Relaxed structures from a DFT study of F at the Σ7 (21-30)[0001] symmetric tilt grain boundary in hcp Ru

They can include metastable forms and reference structures, such as a clean host or a free molecule. Learned potentials proposed many of the starting structures, and made any amorphous part.

A periodic cell (FRu96), relaxed in r2SCAN:
97
Lattice="10.8164 0 0 -5.4082 9.3673 0 0 0 12.787" pbc="T T T"
Ru 2.624 1.511 0.939
Ru 5.482 1.511 0.938
Ru 4.053 3.988 0.938
Ru 1.341 3.904 1.038
Ru 6.764 3.903 1.038
Ru -1.355 8.573 1.038
Ru 0 1.552 1.056
Ru 8.107 1.553 1.056
Ru -1.356 3.896 1.06
Ru -2.71 6.241 1.06
Ru -0.001 6.242 1.06
Ru 2.706 6.239 1.056
Ru 5.399 6.239 1.056
Ru -4.062 8.587 1.056
Ru 1.351 8.586 1.057
Ru 4.053 8.582 1.07
F 4.051 2.34 2.565
Ru 1.344 0.774 3.202
Ru 6.761 0.774 3.201
Ru 9.461 0.784 3.191
Ru -0.015 3.129 3.197
Ru 8.118 3.13 3.197
Ru -1.356 5.46 3.197
Ru 1.334 5.465 3.197
Ru 4.052 5.465 3.202
Ru 6.771 5.463 3.198
Ru -2.704 7.788 3.197
Ru -0.008 7.788 3.197
Ru 2.693 7.797 3.189
Ru 5.411 7.797 3.189
Ru 4.052 0.498 3.311
Ru 2.457 3.257 3.311
Ru 5.647 3.257 3.311
Ru -0.007 1.553 5.333
Ru 2.691 1.551 5.334
Ru 5.414 1.55 5.334
Ru 8.112 1.553 5.333
Ru -1.356 3.902 5.345
Ru 4.051 3.91 5.333
Ru -2.705 6.239 5.345
Ru -0.007 6.238 5.345
Ru 2.702 6.245 5.334
Ru 5.403 6.246 5.333
Ru -4.065 8.581 5.332
Ru 1.354 8.58 5.332
Ru 4.053 8.582 5.315
Ru 1.315 3.918 5.393
Ru 6.79 3.919 5.392
Ru -1.355 8.543 5.391
Ru 1.346 0.776 7.45
Ru 4.052 0.775 7.457
Ru 6.757 0.775 7.451
Ru 9.461 0.769 7.461
Ru -0.014 3.112 7.467
Ru 2.7 3.119 7.457
Ru 5.404 3.118 7.456
Ru 8.118 3.112 7.466
Ru -1.356 5.46 7.466
Ru 1.348 5.471 7.467
Ru 4.052 5.461 7.45
Ru 6.756 5.471 7.467
Ru -2.717 7.796 7.466
Ru 0.006 7.796 7.466
Ru 2.706 7.805 7.46
Ru 5.398 7.805 7.461
Ru -0.006 1.553 9.592
Ru 2.7 1.556 9.577
Ru 5.405 1.556 9.577
Ru 8.111 1.553 9.591
Ru -1.356 3.902 9.587
Ru 1.346 3.9 9.588
Ru 4.053 3.9 9.577
Ru 6.76 3.9 9.588
Ru -2.705 6.239 9.587
Ru -0.007 6.239 9.587
Ru 2.702 6.244 9.592
Ru 5.403 6.243 9.591
Ru -4.064 8.582 9.592
Ru -1.355 8.578 9.589
Ru 1.352 8.582 9.592
Ru 4.053 8.582 9.589
Ru 1.335 0.768 11.701
Ru 4.052 0.761 11.696
Ru 6.77 0.767 11.701
Ru 9.46 0.772 11.717
Ru -0.009 3.12 11.713
Ru 2.687 3.125 11.697
Ru 5.417 3.125 11.696
Ru 8.114 3.12 11.712
Ru -1.356 5.46 11.725
Ru 1.343 5.464 11.712
Ru 4.052 5.475 11.701
Ru 6.761 5.463 11.713
Ru -2.709 7.796 11.713
Ru -0.003 7.796 11.713
Ru 2.703 7.804 11.717
Ru 5.401 7.804 11.717

A periodic cell (FRu95), relaxed in r2SCAN:
96
Lattice="10.8164 0 0 -5.4082 9.3673 0 0 0 12.787" pbc="T T T"
Ru 2.774 1.531 1.069
Ru 5.432 1.526 1.087
Ru 8.09 1.53 1.069
Ru -1.35 3.912 1.069
Ru 1.397 3.913 1.07
Ru 4.081 3.873 1.082
Ru 6.781 3.874 1.082
Ru -2.676 6.216 1.087
Ru 0.024 6.214 1.079
Ru 2.723 6.216 1.088
Ru 5.432 6.214 1.082
Ru -4.011 8.517 1.069
Ru 4.056 8.518 1.069
Ru -1.328 8.556 1.081
Ru 1.375 8.555 1.079
F 0.025 1.53 1.819
Ru 1.425 0.722 3.227
Ru 4.079 0.749 3.217
Ru 6.783 0.749 3.217
Ru 9.438 0.723 3.226
Ru 0.023 3.15 3.224
Ru 2.725 3.092 3.204
Ru 5.431 3.093 3.221
Ru 8.137 3.091 3.202
Ru -1.327 5.436 3.217
Ru 1.373 5.435 3.217
Ru 4.081 5.434 3.222
Ru 6.782 5.435 3.221
Ru -2.68 7.778 3.217
Ru 0.023 7.777 3.22
Ru 2.727 7.778 3.218
Ru 5.432 7.779 3.203
Ru 0.025 1.531 5.348
Ru 2.727 1.526 5.341
Ru 5.432 1.534 5.35
Ru 8.137 1.527 5.341
Ru -1.323 3.875 5.34
Ru 1.37 3.875 5.34
Ru 4.077 3.872 5.348
Ru 6.786 3.873 5.347
Ru -2.682 6.214 5.35
Ru 5.432 6.218 5.348
Ru -4.028 8.56 5.341
Ru 4.076 8.56 5.34
Ru 0.024 6.217 5.35
Ru 2.729 6.214 5.35
Ru -1.327 8.556 5.351
Ru 1.374 8.556 5.351
Ru 1.374 0.751 7.477
Ru 4.078 0.752 7.475
Ru 6.785 0.752 7.475
Ru 9.489 0.752 7.478
Ru 0.023 3.092 7.477
Ru 2.725 3.091 7.487
Ru 5.432 3.095 7.476
Ru 8.138 3.091 7.485
Ru -1.329 5.432 7.475
Ru 1.376 5.432 7.476
Ru 4.081 5.434 7.476
Ru 6.783 5.434 7.476
Ru -2.683 7.778 7.475
Ru 0.023 7.776 7.479
Ru 2.729 7.778 7.476
Ru 5.431 7.779 7.487
Ru 0.023 1.531 9.626
Ru 2.722 1.527 9.614
Ru 5.431 1.534 9.604
Ru 8.141 1.527 9.615
Ru -1.322 3.871 9.615
Ru 1.368 3.87 9.616
Ru 4.078 3.872 9.61
Ru 6.786 3.871 9.611
Ru -2.683 6.214 9.604
Ru 0.024 6.213 9.605
Ru 2.73 6.213 9.604
Ru 5.432 6.217 9.61
Ru -4.031 8.564 9.616
Ru -1.329 8.557 9.606
Ru 1.377 8.557 9.606
Ru 4.078 8.564 9.616
Ru 4.087 0.748 11.73
Ru 6.775 0.748 11.73
Ru 1.355 0.762 11.744
Ru 9.507 0.762 11.746
Ru 0.022 3.069 11.746
Ru 2.72 3.089 11.749
Ru 5.431 3.094 11.733
Ru -1.331 5.444 11.731
Ru 1.377 5.443 11.731
Ru 4.081 5.434 11.732
Ru 6.781 5.434 11.732
Ru -2.675 7.77 11.731
Ru 0.023 7.776 11.734
Ru 2.721 7.769 11.732
Ru 5.431 7.783 11.749
Ru 8.142 3.089 11.75

A periodic cell (FRu95), relaxed in r2SCAN:
96
Lattice="10.8164 0 0 -5.4082 9.3673 0 0 0 12.787" pbc="T T T"
F 0.021 1.537 0.355
Ru 2.768 1.537 1.102
Ru 5.426 1.532 1.084
Ru 8.084 1.537 1.102
Ru -1.355 3.919 1.101
Ru 1.391 3.92 1.102
Ru 4.076 3.88 1.088
Ru 6.776 3.88 1.089
Ru -2.682 6.224 1.084
Ru 0.018 6.221 1.091
Ru 2.717 6.224 1.084
Ru 5.426 6.221 1.089
Ru -4.016 8.524 1.102
Ru 4.051 8.525 1.103
Ru -1.334 8.563 1.09
Ru 1.369 8.563 1.091
Ru 1.35 0.768 3.212
Ru 4.082 0.754 3.227
Ru 6.77 0.755 3.227
Ru 9.501 0.769 3.212
Ru 0.018 3.076 3.212
Ru 2.714 3.096 3.208
Ru 5.425 3.101 3.225
Ru 8.136 3.095 3.208
Ru -1.337 5.45 3.226
Ru 4.075 5.44 3.226
Ru 6.776 5.441 3.225
Ru 1.371 5.45 3.226
Ru -2.68 7.777 3.225
Ru 0.017 7.783 3.223
Ru 2.716 7.777 3.226
Ru 5.426 7.79 3.209
Ru 0.018 1.538 5.332
Ru 2.716 1.534 5.343
Ru 8.136 1.534 5.343
Ru -1.327 3.877 5.342
Ru 1.363 3.877 5.343
Ru 4.073 3.878 5.348
Ru 6.78 3.879 5.348
Ru 5.426 6.224 5.348
Ru -4.037 8.571 5.343
Ru 4.073 8.571 5.342
Ru 5.427 1.541 5.354
Ru -2.688 6.221 5.354
Ru 0.018 6.22 5.352
Ru 2.725 6.22 5.354
Ru -1.335 8.564 5.352
Ru 1.371 8.564 5.352
Ru 1.369 0.759 7.48
Ru 4.072 0.759 7.482
Ru 6.781 0.759 7.482
Ru 9.484 0.758 7.48
Ru 0.018 3.098 7.481
Ru 2.719 3.098 7.471
Ru 5.427 3.101 7.481
Ru 8.132 3.099 7.471
Ru -1.334 5.438 7.482
Ru 1.37 5.439 7.482
Ru 4.075 5.441 7.481
Ru 6.777 5.441 7.481
Ru -2.688 7.785 7.482
Ru 0.017 7.784 7.478
Ru 2.724 7.785 7.482
Ru 5.426 7.785 7.471
Ru 0.019 1.538 9.609
Ru 2.722 1.534 9.617
Ru 5.427 1.54 9.608
Ru 8.132 1.534 9.618
Ru -1.329 3.881 9.618
Ru 1.365 3.882 9.618
Ru 4.072 3.879 9.61
Ru 6.781 3.879 9.611
Ru -2.687 6.221 9.608
Ru 0.018 6.224 9.607
Ru 2.724 6.221 9.608
Ru 5.427 6.224 9.61
Ru -4.034 8.566 9.618
Ru -1.332 8.563 9.607
Ru 1.369 8.562 9.607
Ru 4.07 8.567 9.618
Ru 1.419 0.73 11.731
Ru 9.433 0.729 11.732
Ru 4.074 0.756 11.74
Ru 6.778 0.756 11.74
Ru 5.426 3.1 11.737
Ru 0.018 3.156 11.733
Ru -1.333 5.442 11.74
Ru 1.368 5.442 11.74
Ru 4.075 5.442 11.737
Ru 6.777 5.442 11.737
Ru -2.685 7.784 11.741
Ru 0.018 7.784 11.738
Ru 2.721 7.784 11.741
Ru 2.72 3.099 11.754
Ru 8.131 3.099 11.755
Ru 5.425 7.785 11.754

A periodic cell (FRu107), relaxed in r2SCAN with the first 16 atoms held:
108
Lattice="4.2623 7.1544 0 -4.2623 7.1544 0 0 0 24.4834" pbc="T T T"
Ru 1.066 2.713 0.559
Ru -1.065 4.311 0.594
Ru 1.066 9.867 0.559
Ru -1.065 11.465 0.594
Ru -3.196 7.284 0.99
Ru 1.066 7.285 0.99
Ru -1.065 8.839 1.774
Ru 3.197 8.84 1.774
Ru 1.066 2.329 22.514
Ru 1.066 9.484 22.514
Ru -1.065 6.449 23.426
Ru 3.197 6.448 23.426
Ru 1.066 4.989 23.677
Ru 1.066 12.144 23.677
Ru -1.065 8.812 23.876
Ru 3.197 8.812 23.876
Ru 1.066 4.804 2.083
Ru 1.066 11.959 2.081
Ru -1.064 6.293 2.358
Ru 3.196 6.293 2.359
Ru 1.066 2.218 3.142
Ru 1.066 9.37 3.142
Ru -1.066 3.769 3.314
Ru -1.065 10.923 3.314
Ru -3.196 6.826 3.855
Ru 1.067 6.827 3.858
Ru -1.063 8.338 4.301
Ru 3.195 8.338 4.301
Ru 1.066 4.265 4.799
Ru 1.066 11.423 4.793
Ru -1.058 5.811 5.064
Ru 3.191 5.811 5.064
Ru 1.066 8.837 5.766
Ru -3.196 8.851 5.76
Ru -1.065 3.227 6.009
Ru -1.065 10.382 6.008
Ru -3.196 6.311 6.53
Ru 1.066 6.302 6.599
Ru -1.069 7.828 6.956
Ru 3.202 7.828 6.956
Ru 1.066 3.755 7.483
Ru 1.066 10.908 7.474
Ru -1.07 5.283 7.695
Ru -1.059 12.437 7.695
Ru 1.066 8.348 8.433
Ru -3.196 8.371 8.454
Ru -1.072 2.721 8.69
Ru -1.058 9.876 8.69
Ru -3.196 5.819 9.107
Ru 1.066 5.765 9.197
Ru -1.049 7.309 9.623
Ru 3.181 7.308 9.623
Ru 1.066 3.194 10.169
Ru 1.066 10.346 10.181
Ru -1.101 4.756 10.304
Ru -1.03 11.91 10.304
Ru -3.195 7.898 11.259
Ru 1.066 7.911 11.338
Ru -1.061 2.18 11.46
Ru -1.069 9.335 11.459
Ru -3.198 5.517 11.607
F 1.066 5.869 11.645
Ru 1.066 2.908 12.835
Ru -1.132 4.478 12.77
Ru 1.066 10.076 12.844
Ru -0.998 11.632 12.772
Ru -1.128 7.1 13.234
Ru 3.26 7.098 13.235
Ru 1.066 5.495 13.792
Ru -3.195 5.525 14.008
Ru -1.068 2.393 14.311
Ru -1.062 9.547 14.311
Ru 1.066 8.034 14.525
Ru -3.196 8.067 14.562
Ru -1.06 4.965 15.324
Ru -1.071 12.12 15.323
Ru 1.066 3.442 15.501
Ru 1.066 10.576 15.537
Ru -1.066 7.501 16.039
Ru 3.198 7.501 16.038
Ru 1.066 5.977 16.403
Ru -3.196 5.976 16.509
Ru -1.061 2.9 16.994
Ru -1.069 10.055 16.994
Ru 1.066 8.501 17.249
Ru -3.196 8.516 17.251
Ru -1.053 5.467 17.944
Ru 3.185 5.467 17.943
Ru 1.066 3.929 18.203
Ru 1.066 11.084 18.21
Ru -1.064 7.994 18.737
Ru 3.196 7.994 18.736
Ru -3.196 6.467 19.147
Ru 1.066 6.47 19.139
Ru -1.065 3.393 19.669
Ru -1.066 10.548 19.669
Ru 1.066 1.865 19.893
Ru 1.066 9.012 19.892
Ru -1.064 5.929 20.621
Ru 3.196 5.929 20.621
Ru 1.066 4.399 20.902
Ru 1.066 11.555 20.907
Ru -1.065 8.494 21.332
Ru 3.198 8.494 21.331
Ru -3.197 6.968 21.783
Ru 1.066 6.968 21.779
Ru -1.064 3.91 22.394
Ru -1.066 11.064 22.393

A periodic cell (FRu108), relaxed in r2SCAN with the first 16 atoms held:
109
Lattice="4.2623 7.1544 0 -4.2623 7.1544 0 0 0 24.4834" pbc="T T T"
Ru 1.066 2.713 0.559
Ru -1.065 4.311 0.594
Ru 1.066 9.867 0.559
Ru -1.065 11.465 0.594
Ru -3.196 7.284 0.99
Ru 1.066 7.285 0.99
Ru -1.065 8.839 1.774
Ru 3.197 8.84 1.774
Ru 1.066 2.329 22.514
Ru 1.066 9.484 22.514
Ru -1.065 6.449 23.426
Ru 3.197 6.448 23.426
Ru 1.066 4.989 23.677
Ru 1.066 12.144 23.677
Ru -1.065 8.812 23.876
Ru 3.197 8.812 23.876
Ru 1.061 4.82 2.054
Ru 1.061 11.975 2.054
Ru -1.072 6.305 2.324
Ru 3.19 6.305 2.324
Ru 1.06 2.247 3.115
Ru 1.059 9.401 3.115
Ru -1.074 3.795 3.285
Ru -1.074 10.95 3.284
Ru -3.207 6.857 3.812
Ru 1.056 6.857 3.812
Ru -1.077 8.374 4.268
Ru 3.187 8.373 4.264
Ru 1.053 4.31 4.75
Ru 1.053 11.465 4.751
Ru -1.079 5.849 5.011
Ru 3.184 5.848 5.014
Ru -3.213 8.9 5.706
Ru 1.05 8.9 5.705
Ru -1.082 3.278 5.948
Ru -1.081 10.432 5.954
Ru -3.215 6.364 6.496
Ru 1.045 6.366 6.494
Ru -1.085 7.89 6.885
Ru 3.177 7.892 6.88
Ru 1.045 3.81 7.407
Ru 1.043 10.965 7.407
Ru -1.086 5.343 7.648
Ru 3.174 5.339 7.652
Ru -3.212 8.419 8.348
Ru 1.036 8.418 8.348
Ru -1.089 2.792 8.627
Ru -1.09 9.948 8.629
Ru -3.23 5.851 9.09
Ru 1.047 5.862 9.098
Ru 3.184 7.374 9.428
Ru -1.106 7.372 9.484
Ru 1.059 3.315 10.094
Ru 1.027 10.469 10.102
Ru -1.101 4.817 10.23
Ru -1.085 11.995 10.268
Ru 0.876 7.893 11.018
Ru -3.16 7.876 11.069
Ru -1.064 2.363 11.256
Ru -1.102 9.398 11.357
Ru -3.192 5.526 11.648
Ru 0.965 5.455 11.624
F 2.781 7.483 11.86
Ru 1.059 2.823 12.829
Ru -1.072 4.424 12.824
Ru 1.065 9.984 12.822
Ru -1.071 11.596 12.809
Ru -1.01 6.983 13.276
Ru 3.333 6.86 13.684
Ru 1.07 5.431 14.025
Ru -3.134 5.393 14.051
Ru -1.048 9.488 14.335
Ru -1.056 2.305 14.359
Ru -3.138 7.994 14.669
Ru 1.067 7.981 14.654
Ru -1.035 4.885 15.406
Ru -1.041 12.046 15.388
Ru 1.091 3.349 15.572
Ru 1.079 10.491 15.577
Ru -1.043 7.442 16.126
Ru 3.22 7.453 16.177
Ru 1.087 5.931 16.55
Ru -3.16 5.928 16.555
Ru -1.045 2.834 17.046
Ru -1.047 9.984 17.056
Ru -3.172 8.455 17.319
Ru 1.088 8.452 17.316
Ru -1.044 5.416 18.012
Ru 3.217 5.41 18.009
Ru 1.085 3.878 18.254
Ru 1.082 11.032 18.254
Ru -1.049 7.947 18.788
Ru 3.213 7.953 18.813
Ru -3.183 6.431 19.19
Ru 1.083 6.43 19.188
Ru -1.052 3.357 19.707
Ru -1.053 10.511 19.709
Ru 1.081 1.827 19.937
Ru 1.076 8.981 19.935
Ru -1.054 5.905 20.658
Ru 3.208 5.905 20.658
Ru 1.076 4.379 20.931
Ru 1.075 11.533 20.931
Ru -1.056 8.46 21.364
Ru 3.205 8.464 21.367
Ru -3.188 6.952 21.812
Ru 1.074 6.952 21.811
Ru -1.06 3.898 22.412
Ru -1.059 11.051 22.413

A periodic cell (FRu108), relaxed in r2SCAN with the first 16 atoms held:
109
Lattice="4.2623 7.1544 0 -4.2623 7.1544 0 0 0 24.4834" pbc="T T T"
Ru 1.066 2.713 0.559
Ru -1.065 4.311 0.594
Ru 1.066 9.867 0.559
Ru -1.065 11.465 0.594
Ru -3.196 7.284 0.99
Ru 1.066 7.285 0.99
Ru -1.065 8.839 1.774
Ru 3.197 8.84 1.774
Ru 1.066 2.329 22.514
Ru 1.066 9.484 22.514
Ru -1.065 6.449 23.426
Ru 3.197 6.448 23.426
Ru 1.066 4.989 23.677
Ru 1.066 12.144 23.677
Ru -1.065 8.812 23.876
Ru 3.197 8.812 23.876
Ru 1.062 4.816 2.056
Ru 1.063 11.97 2.056
Ru -1.07 6.299 2.325
Ru 3.192 6.301 2.326
Ru 1.062 2.236 3.114
Ru 1.061 9.39 3.114
Ru -1.072 3.785 3.283
Ru -1.071 10.942 3.283
Ru -3.204 6.846 3.814
Ru 1.059 6.846 3.815
Ru -1.073 8.362 4.265
Ru 3.189 8.359 4.268
Ru 1.056 4.295 4.755
Ru 1.057 11.448 4.755
Ru -1.075 5.833 5.015
Ru 3.187 5.835 5.013
Ru -3.21 8.887 5.706
Ru 1.057 8.886 5.707
Ru -1.077 3.264 5.96
Ru -1.078 10.416 5.958
Ru -3.205 6.344 6.493
Ru 1.046 6.343 6.493
Ru -1.08 7.868 6.846
Ru 3.183 7.863 6.885
Ru 1.046 3.788 7.413
Ru 1.054 10.942 7.412
Ru -1.082 12.477 7.646
Ru -1.083 5.318 7.658
Ru -3.216 8.383 8.346
Ru 1.046 8.38 8.347
Ru -1.081 2.748 8.617
Ru -1.082 9.917 8.628
Ru -3.214 5.849 9.101
Ru 1.039 5.851 9.101
Ru 3.177 7.346 9.496
Ru -1.086 7.384 9.493
Ru 1.033 3.266 10.105
Ru 1.063 10.409 10.102
Ru -1.09 11.952 10.229
Ru -1.08 4.813 10.286
Ru -3.262 7.909 11.025
Ru 1.071 7.887 11.04
Ru -1.077 9.395 11.296
Ru -1.082 2.211 11.387
Ru 1.063 5.407 11.621
Ru 1.013 12.515 11.598
Ru -1.187 6.809 11.998
Ru 1.078 2.816 12.836
Ru -1.069 4.416 12.847
Ru 1.053 9.972 12.837
Ru -1.069 11.585 12.792
Ru 3.216 7.017 13.224
F -0.686 7.512 13.816
Ru 1.142 5.449 14.025
Ru -3.194 5.499 14.001
Ru -1.04 2.35 14.363
Ru -1.066 9.574 14.422
Ru -3.237 7.978 14.652
Ru 1.184 8.009 14.686
Ru -1.045 4.911 15.409
Ru -1.038 12.045 15.395
Ru 1.07 3.387 15.588
Ru 1.091 10.55 15.58
Ru 3.221 7.461 16.123
Ru -1.057 7.453 16.245
Ru -3.178 5.938 16.547
Ru 1.091 5.942 16.545
Ru -1.049 2.873 17.043
Ru -1.05 10.016 17.048
Ru -3.195 8.482 17.314
Ru 1.093 8.483 17.319
Ru -1.049 5.428 18.014
Ru 3.212 5.433 18.007
Ru 1.082 3.898 18.26
Ru 1.078 11.053 18.26
Ru -1.053 7.972 18.778
Ru 3.21 7.966 18.785
Ru -3.189 6.444 19.184
Ru 1.082 6.448 19.186
Ru -1.056 3.368 19.715
Ru -1.056 10.524 19.719
Ru 1.076 1.836 19.935
Ru 1.076 8.991 19.936
Ru -1.057 5.913 20.66
Ru 3.205 5.914 20.658
Ru 1.073 4.389 20.935
Ru 1.074 11.544 20.934
Ru -1.06 8.47 21.367
Ru 3.204 8.472 21.362
Ru -3.189 6.958 21.811
Ru 1.072 6.958 21.811
Ru -1.061 3.902 22.409
Ru -1.06 11.056 22.408

A periodic cell (FRu108), relaxed in r2SCAN with the first 16 atoms held:
109
Lattice="4.2623 7.1544 0 -4.2623 7.1544 0 0 0 24.4834" pbc="T T T"
Ru 1.066 2.713 0.559
Ru -1.065 4.311 0.594
Ru 1.066 9.867 0.559
Ru -1.065 11.465 0.594
Ru -3.196 7.284 0.99
Ru 1.066 7.285 0.99
Ru -1.065 8.839 1.774
Ru 3.197 8.84 1.774
Ru 1.066 2.329 22.514
Ru 1.066 9.484 22.514
Ru -1.065 6.449 23.426
Ru 3.197 6.448 23.426
Ru 1.066 4.989 23.677
Ru 1.066 12.144 23.677
Ru -1.065 8.812 23.876
Ru 3.197 8.812 23.876
Ru 1.069 4.816 2.056
Ru 1.07 11.97 2.056
Ru -1.061 6.299 2.325
Ru 3.202 6.301 2.327
Ru 1.07 2.235 3.114
Ru 1.07 9.389 3.114
Ru -1.059 3.785 3.283
Ru -1.059 10.942 3.283
Ru -3.188 6.845 3.815
Ru 1.074 6.846 3.815
Ru -1.056 8.361 4.265
Ru 3.206 8.359 4.268
Ru 1.076 4.294 4.755
Ru 1.076 11.448 4.755
Ru -1.054 5.833 5.015
Ru 3.208 5.835 5.013
Ru -3.187 8.885 5.707
Ru 1.08 8.887 5.706
Ru -1.052 3.264 5.96
Ru -1.053 10.416 5.958
Ru -3.177 6.342 6.493
Ru 1.074 6.343 6.493
Ru -1.05 7.867 6.846
Ru 3.212 7.862 6.885
Ru 1.077 3.787 7.412
Ru 1.085 10.942 7.413
Ru -1.048 12.476 7.646
Ru -1.048 5.317 7.658
Ru -3.177 8.38 8.347
Ru 1.085 8.382 8.346
Ru -1.05 2.747 8.617
Ru -1.049 9.917 8.629
Ru 1.084 5.848 9.1
Ru -3.169 5.85 9.101
Ru 3.217 7.346 9.496
Ru -1.045 7.383 9.493
Ru 1.069 3.255 10.102
Ru 1.1 10.42 10.106
Ru -1.041 11.952 10.229
Ru -1.051 4.813 10.286
Ru -3.201 7.886 11.039
Ru 1.132 7.909 11.027
Ru -1.053 9.394 11.296
Ru -1.048 2.21 11.387
Ru -3.194 5.407 11.621
Ru 1.117 5.361 11.598
Ru -0.945 6.809 11.999
Ru 1.079 2.817 12.837
Ru -1.061 4.415 12.847
Ru 1.055 9.969 12.835
Ru -1.061 11.585 12.792
Ru 3.179 7.015 13.226
F -1.439 7.511 13.821
Ru 1.065 5.497 14.001
Ru 0.991 12.603 14.024
Ru -1.088 2.35 14.363
Ru -1.063 9.574 14.422
Ru -3.314 8.007 14.686
Ru 1.109 7.979 14.651
Ru -1.085 4.91 15.409
Ru -1.091 12.045 15.395
Ru 1.041 3.396 15.581
Ru 1.062 10.54 15.588
Ru 3.173 7.461 16.123
Ru -1.073 7.453 16.245
Ru -3.221 5.942 16.545
Ru 1.048 5.938 16.546
Ru -1.081 2.872 17.044
Ru -1.08 10.016 17.048
Ru -3.222 8.482 17.32
Ru 1.066 8.482 17.314
Ru -1.081 5.427 18.013
Ru 3.183 5.432 18.007
Ru 1.055 3.898 18.26
Ru 1.051 11.052 18.26
Ru -1.077 7.972 18.778
Ru 3.184 7.966 18.785
Ru -3.212 6.447 19.186
Ru 1.059 6.444 19.184
Ru -1.075 3.367 19.715
Ru -1.075 10.524 19.719
Ru 1.056 1.836 19.936
Ru 1.056 8.99 19.936
Ru -1.073 5.913 20.66
Ru 3.189 5.913 20.657
Ru 1.058 4.389 20.934
Ru 1.06 11.543 20.934
Ru -1.071 8.47 21.367
Ru 3.192 8.472 21.362
Ru -3.203 6.958 21.811
Ru 1.059 6.958 21.811
Ru -1.069 3.901 22.409
Ru -1.069 11.056 22.408

A periodic cell (FRu108), relaxed in r2SCAN with the first 16 atoms held:
109
Lattice="4.2623 7.1544 0 -4.2623 7.1544 0 0 0 24.4834" pbc="T T T"
Ru 1.066 2.713 0.559
Ru -1.065 4.311 0.594
Ru 1.066 9.867 0.559
Ru -1.065 11.465 0.594
Ru -3.196 7.284 0.99
Ru 1.066 7.285 0.99
Ru -1.065 8.839 1.774
Ru 3.197 8.84 1.774
Ru 1.066 2.329 22.514
Ru 1.066 9.484 22.514
Ru -1.065 6.449 23.426
Ru 3.197 6.448 23.426
Ru 1.066 4.989 23.677
Ru 1.066 12.144 23.677
Ru -1.065 8.812 23.876
Ru 3.197 8.812 23.876
Ru 1.059 4.817 2.057
Ru 1.059 11.972 2.057
Ru -1.074 6.301 2.326
Ru 3.188 6.302 2.328
Ru 1.057 2.239 3.115
Ru 1.057 9.393 3.115
Ru -1.078 3.788 3.284
Ru -1.077 10.944 3.284
Ru -3.211 6.85 3.815
Ru 1.052 6.85 3.816
Ru -1.082 8.366 4.268
Ru 3.18 8.364 4.269
Ru 1.047 4.3 4.755
Ru 1.048 11.453 4.756
Ru -1.086 5.838 5.016
Ru 3.178 5.84 5.015
Ru -3.221 8.893 5.707
Ru 1.046 8.892 5.709
Ru -1.088 3.27 5.963
Ru -1.089 10.421 5.96
Ru 1.035 6.349 6.493
Ru -3.219 6.351 6.494
Ru -1.093 7.873 6.853
Ru 3.169 7.871 6.886
Ru 1.031 3.796 7.416
Ru 1.04 10.949 7.416
Ru 3.165 5.328 7.648
Ru -1.099 5.327 7.66
Ru -3.23 8.396 8.346
Ru 1.027 8.391 8.35
Ru -1.1 2.761 8.627
Ru -1.101 9.929 8.631
Ru -3.233 5.858 9.103
Ru 1.019 5.862 9.098
Ru -1.105 7.394 9.508
Ru 3.159 7.355 9.493
Ru 1.013 3.279 10.107
Ru 1.041 10.419 10.101
Ru -1.112 11.966 10.234
Ru -1.101 4.832 10.286
Ru -3.281 7.92 11.005
Ru 1.039 7.884 11.037
Ru -1.087 9.405 11.327
Ru -1.105 2.21 11.389
Ru 1.043 5.418 11.619
Ru 0.991 12.522 11.599
Ru -1.282 6.865 12.071
Ru 1.072 2.842 12.836
Ru -1.098 4.395 12.829
Ru 1.038 9.96 12.841
Ru -1.072 11.583 12.796
Ru 3.214 7.03 13.196
F -0.259 7.004 13.787
Ru 1.146 5.403 14.036
Ru -3.175 5.499 14.004
Ru -1.006 2.341 14.365
Ru -1.065 9.537 14.38
Ru -3.168 7.963 14.594
Ru 1.196 8.071 14.726
Ru -1.038 4.874 15.424
Ru -1.023 12.037 15.393
Ru 1.086 3.364 15.591
Ru 1.094 10.529 15.567
Ru 3.247 7.447 16.121
Ru -1.044 7.459 16.218
Ru 1.101 5.941 16.546
Ru -3.162 5.936 16.55
Ru -1.027 2.861 17.042
Ru -1.037 10.004 17.042
Ru -3.177 8.473 17.308
Ru 1.106 8.474 17.326
Ru -1.039 5.422 18.012
Ru 3.226 5.429 18.005
Ru 1.095 3.891 18.256
Ru 1.088 11.05 18.256
Ru -1.042 7.964 18.776
Ru 3.223 7.957 18.787
Ru -3.177 6.435 19.185
Ru 1.091 6.443 19.186
Ru -1.048 3.363 19.713
Ru -1.047 10.52 19.716
Ru 1.086 1.831 19.931
Ru 1.084 8.986 19.938
Ru -1.049 5.91 20.661
Ru 3.212 5.91 20.657
Ru 1.079 4.386 20.934
Ru 1.081 11.541 20.933
Ru -1.054 8.467 21.364
Ru 3.21 8.47 21.362
Ru -3.184 6.957 21.81
Ru 1.079 6.957 21.81
Ru -1.057 3.9 22.409
Ru -1.057 11.056 22.408
